Relaxed surfaces of Sc5Se7 (C2/m)

Miller indices refer to the conventional cell with roughly a = 12.6 Å, b = 3.8 Å, c = 11.7 Å, beta = 104.0°. A slab's termination, or an adsorbate's site, needn't be the most stable one. Unless it was free, the lattice is the bulk crystal's, which may come from another functional.

A (001) slab with C added as an adsorbate (1 C, 10 Sc and 14 Se atoms), relaxed in RPBE with the first 14 atoms held:
25
Lattice="1.8955 6.3969 0 -7.5821 0 0 0 0 24.8237" pbc="T T F"
Se -5.687 4.376 6.483
Se -1.896 4.376 6.483
Sc -3.791 5.936 7.393
Sc 0 5.936 7.393
Se -3.791 1.404 8.074
Se 0 1.404 8.074
Sc -5.687 3.157 8.977
Sc -1.896 3.157 8.977
Se -3.791 4.971 9.827
Se 0 4.971 9.827
Sc -3.791 0.241 10.706
Sc 0 0.241 10.706
Se -5.687 2.076 11.491
Se -1.896 2.076 11.491
Se -5.742 5.609 13.22
Se -1.836 5.624 13.228
Sc -3.771 4.226 14.47
Sc -0.033 4.075 14.55
Se -5.668 2.407 15.143
Se -1.909 2.361 15.287
Sc -3.882 0.447 15.72
Sc 0.089 0.443 15.704
C -3.794 5.55 16.062
Se 0 5.393 16.758
Se -3.803 6.377 17.736

A (31-1) slab (20 Sc and 28 Se atoms), relaxed in r2SCAN:
48
Lattice="8.448 0 0 3.8412 11.3237 0 0 0 25.1149" pbc="T T F"
Se 5.183 2.598 7.223
Se 8.692 0.865 8.101
Sc 2.618 2.616 8.08
Se 8.676 4.21 8.056
Se 3.484 5.501 8.239
Sc 6.082 4.854 8.328
Sc 6.042 0.423 8.471
Se 7.257 11.176 8.506
Se 6.933 7.452 8.628
Sc 9.549 6.668 8.766
Se 10.754 9.211 8.984
Sc 4.975 9.847 9.247
Sc 8.377 2.514 10.383
Se 2.616 2.847 10.604
Se 6.199 4.416 10.887
Sc 3.625 5.287 10.946
Se 6.132 1.026 10.986
Sc 3.506 0.416 11.131
Se 9.622 6.174 11.237
Sc 7.098 7.012 11.315
Se 4.693 11.269 11.408
Se 4.519 7.817 11.473
Sc 10.868 9.717 11.791
Se 8.184 9.391 12.003
Se 8.559 3.059 13.112
Sc 5.875 2.733 13.324
Se 3.776 4.633 13.642
Se 3.602 1.181 13.707
Sc 9.645 5.438 13.8
Se 7.121 6.276 13.877
Sc 0.948 0.711 13.984
Se 6.77 0.1 14.129
Sc 4.67 7.164 14.169
Se 10.544 8.034 14.228
Se 5.679 9.604 14.511
Sc 8.366 9.936 14.732
Sc 3.32 2.604 15.868
Se 5.989 3.24 16.131
Sc 7.194 5.783 16.349
Se 9.81 4.998 16.487
Sc 6.86 0.703 16.643
Se 1.038 1.275 16.609
Sc 10.661 7.596 16.787
Se 4.811 6.949 16.876
Se 4.21 0.261 17.014
Sc 5.677 9.834 17.034
Se 8.067 8.24 17.059
Se 11.56 9.852 17.892

A (001) slab (5 Sc and 7 Se atoms), relaxed in r2SCAN with the first 3 atoms held:
12
Lattice="3.7436 0 0 -1.8718 6.3115 0 0 0 24.6098" pbc="T T F"
Sc 0 3.265 11.953
Se 1.872 5.209 12.296
Se 1.872 2.042 13.873
Se 0 1.17 7.375
Sc 1.872 2.742 8.266
Se 0 4.488 9.102
Sc 1.872 6.279 9.806
Se 1.872 1.714 10.634
Sc 0 0.261 14.786
Se 0 4.96 15.76
Sc 1.872 3.125 16.252
Se 0 1.558 17.135

A (101) slab (15 Sc and 21 Se atoms), relaxed in r2SCAN with the first 12 atoms held:
36
Lattice="3.7436 0 0 0 19.1405 0 0 0 25.4483" pbc="T T F"
Se 1.872 17.976 11.172
Se 0 2.319 11.417
Se 0 5.807 12.011
Sc 1.872 7.73 12.455
Sc 1.872 15.453 12.608
Sc 0 0 12.724
Se 0 9.57 12.724
Sc 1.872 3.687 12.841
Sc 1.872 11.411 12.993
Se 0 13.334 13.437
Se 0 16.821 14.031
Se 1.872 1.165 14.276
Se 0 12.383 7.639
Se 1.872 16.363 7.613
Se 1.872 0.792 8.268
Se 1.872 4.577 8.589
Sc 0 2.551 8.818
Sc 1.872 13.97 8.753
Sc 0 17.582 9.034
Sc 0 6.323 9.423
Se 1.872 8.345 9.482
Sc 0 10.487 9.504
Se 1.872 11.977 10.54
Se 0 15.167 10.492
Se 1.872 7.163 14.909
Se 0 3.973 14.956
Sc 0 8.653 15.945
Se 1.872 10.795 15.967
Sc 0 12.817 16.026
Sc 0 1.558 16.414
Sc 0 16.59 16.63
Sc 1.872 5.17 16.696
Se 1.872 14.563 16.86
Se 1.872 18.348 17.18
Se 1.872 2.777 17.836
Se 0 6.757 17.809

A (10-1) slab (30 Sc and 42 Se atoms), relaxed in r2SCAN with the first 28 atoms held:
72
Lattice="7.4872 0 0 0 14.9396 0 0 0 29.2051" pbc="T T F"
Sc 0 6.67 12.218
Sc 3.744 6.67 12.218
Se 0 14.14 12.218
Se 3.744 14.14 12.218
Se 1.872 5.025 13.249
Se 5.615 5.025 13.249
Sc 0 2.959 13.322
Sc 3.744 2.959 13.322
Se 1.872 11.03 13.296
Se 5.615 11.03 13.296
Sc 1.872 13.717 14.03
Sc 5.615 13.717 14.03
Se 1.872 1.427 14.566
Se 5.615 1.427 14.566
Se 0 7.778 14.639
Se 3.744 7.778 14.639
Sc 0 10.427 15.175
Sc 3.744 10.427 15.175
Sc 1.872 6.245 15.883
Sc 5.615 6.245 15.883
Se 0 13.114 15.909
Se 3.744 13.114 15.909
Se 0 4.179 15.956
Se 3.744 4.179 15.956
Sc 1.872 2.535 16.987
Sc 5.615 2.535 16.987
Se 1.872 10.005 16.987
Se 5.615 10.005 16.987
Se 3.832 7.922 7.408
Se 7.401 7.921 7.407
Se 5.615 3.538 7.504
Sc 5.616 6.023 8.335
Se 3.747 0.238 8.543
Se 7.484 0.236 8.542
Sc 5.618 9.363 8.514
Sc 1.873 7.134 8.943
Sc 3.899 2.69 9.367
Sc 7.333 2.689 9.366
Se 5.615 11.759 9.608
Se 1.871 11.795 9.711
Se 0.123 5.319 9.906
Se 3.623 5.319 9.907
Sc 5.616 14.449 10.256
Sc 1.872 14.456 10.252
Se 5.616 8.454 10.989
Se 1.871 2.245 11.107
Se 5.617 2.197 11.248
Se 1.873 8.457 11.185
Sc 0.045 10.795 11.331
Sc 3.698 10.794 11.33
Sc 5.57 13.349 17.874
Sc 1.918 13.35 17.875
Se 3.743 0.748 18.02
Se 7.486 7.008 17.957
Se 3.744 6.959 18.098
Se -0.001 0.751 18.216
Sc 0 9.695 18.949
Sc 3.744 9.689 18.953
Se 1.993 3.886 19.298
Se 5.492 3.885 19.299
Se 3.744 12.349 19.494
Se 0.001 12.385 19.597
Sc 1.717 6.514 19.838
Sc 5.77 6.515 19.839
Sc 3.743 2.07 20.262
Se 1.868 8.967 20.663
Se 5.619 8.968 20.663
Sc 7.485 14.781 20.691
Sc 7.486 3.182 20.87
Se 0 5.667 21.701
Se 1.783 1.283 21.797
Se 5.702 1.284 21.798

A (001) slab (5 Sc and 7 Se atoms), relaxed in r2SCAN with the first 4 atoms held:
12
Lattice="3.7436 0 0 -1.8718 6.3115 0 0 0 24.6736" pbc="T T F"
Se 1.872 5.209 10.44
Se 1.872 2.042 12.017
Sc 0 0.227 12.793
Se 0 4.894 13.66
Se 0 4.784 7.198
Sc 0 0.028 8.11
Se 1.872 1.913 8.403
Sc 0 3.483 9.507
Sc 1.872 3.123 14.51
Se 0 1.386 15.382
Sc 0 5.87 16.074
Se 1.872 4.317 16.965

A (513) slab (35 Sc and 49 Se atoms), relaxed in r2SCAN:
84
Lattice="11.2884 0 0 -3.5623 14.2082 0 0 0 26.3676" pbc="T T F"
Se 4.876 3.932 7.429
Se 1.679 6.7 7.583
Se 1.616 11.609 7.659
Se -3.246 13.056 7.752
Sc -0.781 12.338 8.238
Se 7.103 1.097 8.309
Sc 4.18 6.349 8.321
Sc 7.267 3.991 8.464
Sc 9.425 0.025 8.682
Se 6.827 6.618 8.895
Se 4.068 8.908 8.864
Sc 1.495 9.127 8.921
Se 1.705 2.605 9.052
Se 9.758 4.924 9.058
Se -1.371 10.081 9.359
Sc 4.202 2.763 9.75
Sc 1.063 5.111 9.656
Sc 7.512 11.298 9.705
Se 5.026 12.124 9.747
Sc 2.562 13.116 9.743
Se -0.012 13.969 10.137
Sc 9.048 7.46 10.193
Se 3.65 5.297 10.633
Se 9.998 1.365 10.802
Se 0.444 7.448 10.781
Se 6.675 3.66 10.891
Se 6.958 9.093 11.23
Sc 4.414 9.954 11.196
Se 1.877 10.799 11.228
Sc 1.33 1.421 11.438
Sc 9.328 3.857 11.534
Sc 6.01 6.35 11.649
Sc -0.579 11.715 11.698
Se -3.104 12.688 11.838
Se 0.612 4.022 12.229
Se 6.827 0.035 12.309
Se 3.623 2.427 12.465
Se 8.613 6.241 12.464
Se 3.835 7.866 12.877
Sc 1.266 8.749 12.902
Sc 5.882 14.167 13.054
Sc 6.208 2.543 13.184
Se -1.218 9.647 13.184
Sc 2.971 5.126 13.314
Sc 7.587 10.545 13.465
Se 5.018 11.428 13.491
Se 8.792 2.659 13.903
Se 0.239 13.053 13.904
Se 0.515 1.063 14.139
Se 5.589 5.051 14.058
Se 0.668 6.606 14.53
Sc -1.856 7.579 14.67
Sc 2.843 12.943 14.719
Sc 3.087 1.229 14.834
Sc -0.203 3.664 14.93
Se 6.976 8.495 15.14
Se 1.895 10.201 15.138
Sc 4.438 9.34 15.172
Se 5.74 1.425 15.476
Se 2.417 3.721 15.565
Se -2.879 11.846 15.587
Se 5.203 13.996 15.734
Se 8.865 5.325 16.23
Sc -0.195 11.833 16.175
Sc 8.213 2.323 16.618
Sc 6.291 6.178 16.624
Se 3.827 7.17 16.621
Sc 1.341 7.996 16.663
Sc -3.498 14.183 16.711
Se -1.064 9.213 17.009
Se 2.657 0.161 17.31
Se -0.578 2.48 17.315
Sc 7.358 10.167 17.446
Se 4.785 10.386 17.504
Se 2.026 12.676 17.472
Sc 2.99 5.061 17.685
Sc 5.149 1.094 17.904
Sc 4.673 12.944 18.047
Se 5.312 3.989 18.059
Sc -1.654 6.956 18.129
Se 0.81 6.238 18.615
Se 7.237 7.685 18.709
Se 7.174 12.594 18.785
Se 7.54 1.153 18.939

A (20-3) slab (30 Sc and 42 Se atoms), relaxed in r2SCAN with the first 26 atoms held:
72
Lattice="7.4872 0 0 1.8718 19.6616 0 0 0 25.7696" pbc="T T F"
Se 1.872 16.573 11.073
Se 5.615 16.573 11.073
Se 3.744 13.294 11.365
Se 7.487 13.294 11.365
Se 1.872 9.814 11.879
Se 5.615 9.814 11.879
Se 1.872 6.003 12.284
Se 5.615 6.003 12.284
Sc 3.744 8.025 12.714
Sc 7.487 8.025 12.714
Sc 3.744 15.724 12.728
Sc 7.487 15.724 12.728
Sc 3.744 4.158 12.885
Sc 7.487 4.158 12.885
Sc 1.872 12.253 13.042
Sc 5.615 12.253 13.042
Sc 3.744 0.29 13.056
Sc 7.487 0.29 13.056
Se 1.872 2.313 13.486
Se 5.615 2.313 13.486
Se 3.744 18.163 13.891
Se 7.487 18.163 13.891
Se 1.872 14.683 14.405
Se 5.615 14.683 14.405
Se 3.744 11.405 14.696
Se 7.487 11.405 14.696
Se 5.615 2.141 7.616
Se 1.874 18.466 7.813
Se 5.613 18.466 7.812
Se 7.487 14.817 8.085
Se 3.744 14.857 8.13
Se 3.74 11.211 8.544
Se 7.491 11.203 8.544
Sc 3.937 1.041 9.162
Sc 7.295 1.041 9.161
Sc 1.882 13.347 9.23
Sc 5.605 13.347 9.231
Sc 7.487 17.239 9.18
Sc 3.744 17.341 9.241
Se 3.759 7.458 9.263
Se 7.472 7.457 9.269
Sc 1.871 9.458 9.305
Sc 5.617 9.475 9.303
Sc 5.615 5.442 9.734
Sc 1.872 5.567 9.783
Se 3.676 3.668 10.171
Se 7.555 3.668 10.171
Se 1.872 0.216 10.788
Se 5.616 0.08 10.914
Se 5.615 8.236 14.855
Se 1.872 8.099 14.982
Se 3.675 4.647 15.599
Se 7.555 4.647 15.598
Sc 1.871 2.748 15.986
Sc 5.616 2.874 16.035
Se 3.759 0.858 16.5
Se 7.472 0.858 16.507
Sc 1.872 10.636 16.529
Sc 3.733 14.63 16.539
Sc 7.498 14.63 16.538
Sc 3.745 18.519 16.465
Sc 7.486 18.502 16.466
Sc 3.936 7.275 16.608
Sc 7.294 7.275 16.608
Sc 5.615 10.738 16.59
Se 1.875 16.766 17.226
Se 5.612 16.774 17.225
Se 1.871 13.12 17.64
Se 5.616 13.161 17.685
Se 3.741 9.511 17.957
Se 7.489 9.511 17.957
Se 5.615 6.175 18.154

A (10-1) slab (15 Sc and 21 Se atoms), relaxed in r2SCAN with the first 12 atoms held:
36
Lattice="3.7436 0 0 0 14.9396 0 0 0 28.1743" pbc="T T F"
Sc 0 6.67 12.218
Se 0 14.14 12.218
Se 1.872 5.025 13.249
Sc 0 2.959 13.322
Se 1.872 11.03 13.296
Sc 1.872 13.717 14.03
Se 1.872 1.427 14.566
Se 0 7.778 14.639
Sc 0 10.427 15.175
Sc 1.872 6.245 15.883
Se 0 13.114 15.909
Se 0 4.179 15.956
Se 1.872 3.627 7.404
Se 0 7.842 7.51
Sc 1.872 5.996 8.41
Se 0 0.156 8.524
Sc 1.872 9.366 8.664
Sc 0 2.736 9.097
Se 1.872 11.751 9.661
Se 0 5.236 10.07
Sc 1.872 14.559 10.246
Se 1.872 2.224 11.118
Se 1.872 8.376 11.076
Sc 0 10.601 11.282
Sc 1.872 2.6 16.983
Se 1.872 10.009 17.04
Se 0 0.849 17.874
Se 0 6.908 17.916
Sc 1.872 13.78 18.74
Sc 0 9.656 18.951
Sc 1.872 6.428 19.579
Se 1.872 3.762 19.684
Se 0 12.231 19.654
Sc 0 1.864 20.252
Se 1.872 8.738 20.656
Se 1.872 0.26 21.05

A (20-3) slab (15 Sc and 21 Se atoms), relaxed in r2SCAN with the first 14 atoms held:
36
Lattice="3.7436 0 0 1.8718 19.6616 0 0 0 25.4782" pbc="T T F"
Se 1.872 0.189 10.782
Se 1.872 16.573 11.073
Se 3.744 13.294 11.365
Se 1.872 9.814 11.879
Se 1.872 6.003 12.284
Sc 3.744 8.025 12.714
Sc 3.744 15.724 12.728
Sc 3.744 4.158 12.885
Sc 1.872 12.253 13.042
Sc 3.744 0.29 13.056
Se 1.872 2.313 13.486
Se 3.744 18.163 13.891
Se 1.872 14.683 14.405
Se 3.744 11.405 14.696
Se 1.872 2.892 7.769
Se 1.872 18.578 7.787
Se 3.744 14.856 8.159
Se 3.744 11.069 8.592
Sc 3.744 1.349 8.893
Sc 1.872 13.364 9.237
Sc 3.744 17.462 9.229
Se 3.744 7.25 9.269
Sc 1.872 9.318 9.315
Sc 1.872 5.064 9.555
Se 3.744 3.485 10.498
Se 1.872 8.181 14.816
Sc 1.872 2.667 16.05
Se 3.744 4.588 15.986
Sc 3.744 7.283 16.302
Se 3.744 0.759 16.525
Sc 1.872 10.623 16.528
Sc 3.744 14.546 16.528
Sc 3.744 18.426 16.474
Se 1.872 16.673 17.245
Se 1.872 13.035 17.663
Se 3.744 9.286 17.91
